Relaxed structures: Pm-3m YPd3(111) on P21/c MoO2(010)

1 cell of YPd3(111) on 1 of MoO2(010), with [1-10] along [100]; the film is strained by −2.3% and −4.4% in the plane and +2.8% along its normal. The learned potential PET-MAD placed the film on the substrate, for up to three pairs of terminations. DFT then relaxed up to 6 Å on each side of the interface, with the rest of the substrate held and the rest of the film rigid, and the same atoms of each slab alone.

The strained slab of Pm-3m YPd3(111) alone (15 Pd and 5 Y atoms), relaxed in r2SCAN+rVV10:
20
Lattice="5.5338 0 0 -2.6986 4.8711 0 0 0 23.04" pbc="T T F"
Y 1.583 2.423 6.58
Pd -1.181 2.424 6.771
Pd -2.521 4.85 6.768
Pd 0.234 4.854 6.77
Pd 1.555 0.821 9.1
Y 4.323 0.804 9.132
Pd 0.211 3.237 9.102
Pd 2.96 3.234 9.101
Pd 0.178 1.622 11.521
Pd 2.945 1.622 11.521
Y -1.171 4.058 11.521
Pd 1.596 4.058 11.521
Pd 0.139 0.013 13.945
Pd 2.927 0.016 13.945
Pd -1.202 2.428 13.944
Y 1.567 2.443 13.888
Pd 1.536 0.834 16.248
Pd 0.185 3.267 16.253
Pd 2.949 3.267 16.251
Y 4.304 0.836 16.51
